Relaxed structures: Y4Sb2S3

The amount of Ge in Y4Sb2S3 was varied, by putting it in place of one Sb atom (site 1 of 2) in cells of 27 and 18 atoms. In each cell the atoms and the lattice relaxed.

Y4Sb2S3 (P-6m2), relaxed in r2SCAN (VASP):
{"group": "P-6m2", "cell": {"a": 8.437, "c": 4.033}, "sites": [["S", "3k", 0.2027, 0.4053, 0.5], ["Sb", "1a", 0, 0, 0], ["Sb", "1e", "2/3", "1/3", 0], ["Y", "1c", "1/3", "2/3", 0], ["Y", "3k", 0.3204, 0.1602, 0.5]]}

Ge substituting for Sb (site 1 of 2) in Y4Sb2S3 (P-6m2), 16.7% Ge, spin-polarized, relaxed in r2SCAN (VASP):
{"group": "R32", "cell": {"a": 14.664, "c": 11.933}, "sites": [["Ge", "3a", 0, 0, 0], ["S", "9e", 0, 0.2017, 0.5], ["S", "18f", 0.0005, 0.2031, 0.1651], ["Sb", "6c", 0, 0, 0.3322], ["Sb", "9d", 0, 0.6647, 0], ["Y", "9d", 0, 0.3346, 0], ["Y", "9e", 0, 0.8397, 0.5], ["Y", "18f", 0.0004, 0.8438, 0.8395]]}

Ge substituting for Sb (site 1 of 2) in Y4Sb2S3 (P-6m2), 16.7% Ge, spin-polarized, relaxed in PBEsol (VASP):
{"group": "R32", "cell": {"a": 14.468, "c": 11.773}, "sites": [["Ge", "3a", 0, 0, 0], ["S", "9e", 0, 0.2012, 0.5], ["S", "18f", 0.0004, 0.2025, 0.1647], ["Sb", "6c", 0, 0, 0.3318], ["Sb", "9d", 0, 0.6643, 0], ["Y", "9d", 0, 0.3349, 0], ["Y", "9e", 0, 0.8387, 0.5], ["Y", "18f", 0.0003, 0.8418, 0.8389]]}

Ge substituting for Sb (site 1 of 2) in Y4Sb2S3 (P-6m2), 25% Ge, spin-polarized, relaxed in r2SCAN (VASP):
{"group": "P-6m2", "cell": {"a": 8.485, "c": 7.896}, "sites": [["Ge", "1a", 0, 0, 0], ["S", "6n", 0.4045, 0.2023, 0.2491], ["Sb", "1b", 0, 0, 0.5], ["Sb", "1c", "1/3", "2/3", 0], ["Sb", "1d", "1/3", "2/3", 0.5], ["Y", "1e", "2/3", "1/3", 0], ["Y", "1f", "2/3", "1/3", 0.5], ["Y", "6n", 0.1564, 0.3129, 0.2434]]}

Ge substituting for Sb (site 1 of 2) in Y4Sb2S3 (P-6m2), 25% Ge, spin-polarized, relaxed in PBEsol (VASP):
{"group": "P-6m2", "cell": {"a": 8.367, "c": 7.796}, "sites": [["Ge", "1a", 0, 0, 0], ["S", "6n", 0.4034, 0.2017, 0.2492], ["Sb", "1b", 0, 0, 0.5], ["Sb", "1c", "1/3", "2/3", 0], ["Sb", "1d", "1/3", "2/3", 0.5], ["Y", "1e", "2/3", "1/3", 0], ["Y", "1f", "2/3", "1/3", 0.5], ["Y", "6n", 0.1582, 0.3163, 0.2441]]}

Ge substituting for Sb (site 1 of 2) in Y4Sb2S3 (P-6m2), 25% Ge, spin-polarized, relaxed in PBE (GPAW):
{"group": "P-6m2", "cell": {"a": 8.476, "c": 7.89}, "sites": [["Ge", "1a", 0, 0, 0], ["S", "6n", 0.4038, 0.2019, 0.249], ["Sb", "1b", 0, 0, 0.5], ["Sb", "1c", "1/3", "2/3", 0], ["Sb", "1d", "1/3", "2/3", 0.5], ["Y", "1e", "2/3", "1/3", 0], ["Y", "1f", "2/3", "1/3", 0.5], ["Y", "6n", 0.1572, 0.3144, 0.244]]}
